Relaxed structures: P63/mmc Zr(10-11) on P63/mmc MnSb(10-10)

5 cells of Zr(10-11) on 4 of MnSb(10-10), with [1-543] along [2-42-3]; the film is strained by +2.0% and −1.6% in the plane and −0.2% along its normal. The learned potential PET-MAD placed the film on the substrate, for up to three pairs of terminations. DFT then relaxed up to 6 Å on each side of the interface, with the rest of the substrate held and the rest of the film rigid, and the same atoms of each slab alone.

The interface (Mn32Sb32Zr50), relaxed in r2SCAN+rVV10:
114
Lattice="8.2493 5.7632 0 -8.2493 5.7632 0 0 0 38.4" pbc="T T F"
Sb 0 1.441 6.848
Sb -4.125 7.204 6.848
Sb 0 7.204 6.848
Sb 4.125 7.204 6.848
Mn -2.062 2.882 8.038
Mn 2.062 2.882 8.038
Mn -6.187 5.763 8.038
Mn -2.062 5.763 8.038
Mn 2.062 5.763 8.038
Mn 6.187 5.763 8.038
Mn -2.062 8.645 8.038
Mn 2.062 8.645 8.038
Sb -4.125 4.322 9.229
Sb 0 4.322 9.229
Sb 4.125 4.322 9.229
Sb 0 10.086 9.229
Sb -2.062 1.441 10.42
Sb 2.062 1.441 10.42
Sb -2.062 7.204 10.42
Sb 2.062 7.204 10.42
Mn 0 0 11.61
Mn -4.125 2.882 11.61
Mn 0 2.882 11.61
Mn 4.125 2.882 11.61
Mn -4.125 5.763 11.61
Mn 0 5.763 11.61
Mn 4.125 5.763 11.61
Mn 0 8.645 11.61
Sb -6.187 4.322 12.801
Sb -2.062 4.322 12.801
Sb 2.062 4.322 12.801
Sb 6.187 4.322 12.801
Sb 0 1.441 13.992
Sb -4.125 7.204 13.992
Sb 0 7.204 13.992
Sb 4.125 7.204 13.992
Mn -2.067 2.891 15.187
Mn 2.067 2.891 15.186
Mn -6.201 5.758 15.195
Mn -2.058 5.762 15.188
Mn 2.058 5.762 15.186
Mn 6.201 5.757 15.195
Mn 2.063 8.65 15.187
Mn -2.063 8.65 15.189
Sb -4.129 4.343 16.362
Sb 0 4.304 16.353
Sb 4.129 4.344 16.364
Sb 0.001 10.055 16.41
Sb -2.022 1.464 17.579
Sb 2.025 1.466 17.578
Sb -2.102 7.203 17.566
Sb 2.101 7.201 17.562
Mn -0.002 5.79 18.637
Mn -4.077 2.879 18.696
Mn 4.072 2.885 18.705
Mn -4.201 5.806 18.735
Mn 4.199 5.807 18.737
Mn 0.005 0.076 18.779
Mn 0.004 2.919 18.831
Mn 0.001 8.453 18.814
Sb -2 10.001 19.663
Sb 2.006 9.994 19.668
Sb -2.087 4.433 19.818
Sb 2.08 4.447 19.833
Zr -6.214 7.131 20.813
Zr 6.216 7.133 20.816
Zr -2.802 7.183 20.953
Zr 2.841 7.189 20.978
Zr 0.02 6.691 21.539
Zr -4.399 4.402 21.769
Zr 4.411 4.392 21.767
Zr 0.003 10.021 21.756
Zr -1.43 4.025 22.581
Zr 1.457 4.012 22.6
Zr -4.823 7.997 23.701
Zr 4.847 8.001 23.7
Zr -1.652 8.17 23.68
Zr 1.669 8.183 23.685
Zr -0.01 1.824 23.767
Zr 6.479 5.344 24.212
Zr -6.464 5.357 24.216
Zr -3.234 5.53 24.285
Zr 3.254 5.534 24.284
Zr 0.013 5.635 24.554
Zr -4.941 3.589 26.235
Zr -1.641 3.589 26.235
Zr 1.659 3.589 26.235
Zr 4.958 3.589 26.235
Zr 0.009 9.352 26.235
Zr 0.012 0.951 26.684
Zr -4.938 6.714 26.684
Zr -1.638 6.714 26.684
Zr 1.662 6.714 26.684
Zr 4.962 6.714 26.684
Zr -6.591 4.852 28.66
Zr -3.291 4.852 28.66
Zr 0.009 4.852 28.66
Zr 3.308 4.852 28.66
Zr 6.608 4.852 28.66
Zr -1.625 2.236 29.198
Zr 1.675 2.236 29.198
Zr -3.275 7.999 29.198
Zr 0.025 7.999 29.198
Zr 3.325 7.999 29.198
Zr 0.008 0.204 31.017
Zr -4.941 5.967 31.017
Zr -1.642 5.967 31.017
Zr 1.658 5.967 31.017
Zr 4.958 5.967 31.017
Zr -3.279 3.412 31.464
Zr 0.021 3.412 31.464
Zr 3.32 3.412 31.464
Zr -1.629 9.175 31.464
Zr 1.67 9.175 31.464

The strained slab of P63/mmc Zr(10-11) alone (Zr50), relaxed in r2SCAN+rVV10:
50
Lattice="8.2493 5.7632 0 -8.2493 5.7632 0 0 0 23.04" pbc="T T F"
Zr -6.598 6.383 6.473
Zr -3.299 6.383 6.473
Zr 0.001 6.383 6.473
Zr 3.301 6.383 6.473
Zr 6.6 6.383 6.473
Zr -4.946 3.783 6.965
Zr -1.646 3.783 6.965
Zr 1.653 3.783 6.965
Zr 4.953 3.783 6.965
Zr 0.003 9.546 6.965
Zr 0.002 1.785 8.794
Zr -4.947 7.548 8.794
Zr -1.648 7.548 8.794
Zr 1.652 7.548 8.794
Zr 4.952 7.548 8.794
Zr -6.594 4.938 9.3
Zr -3.294 4.938 9.3
Zr 0.006 4.938 9.3
Zr 3.305 4.938 9.3
Zr 6.605 4.938 9.3
Zr -1.643 3.111 11.3
Zr 1.656 3.111 11.3
Zr -3.293 8.874 11.3
Zr 0.006 8.874 11.3
Zr 3.306 8.874 11.3
Zr 0.01 0.473 11.749
Zr -4.94 6.236 11.749
Zr -1.64 6.236 11.749
Zr 1.66 6.236 11.749
Zr 4.959 6.236 11.749
Zr -3.293 4.375 13.724
Zr 0.006 4.375 13.724
Zr 3.306 4.375 13.724
Zr -1.644 10.138 13.724
Zr 1.656 10.138 13.724
Zr -1.627 1.758 14.263
Zr 1.673 1.758 14.263
Zr -3.277 7.521 14.263
Zr 0.023 7.521 14.263
Zr 3.322 7.521 14.263
Zr -4.944 5.489 16.081
Zr -1.644 5.489 16.081
Zr 1.656 5.489 16.081
Zr 4.955 5.489 16.081
Zr 0.006 11.253 16.081
Zr -3.281 2.934 16.529
Zr 0.018 2.934 16.529
Zr 3.318 2.934 16.529
Zr -1.632 8.697 16.529
Zr 1.668 8.697 16.529
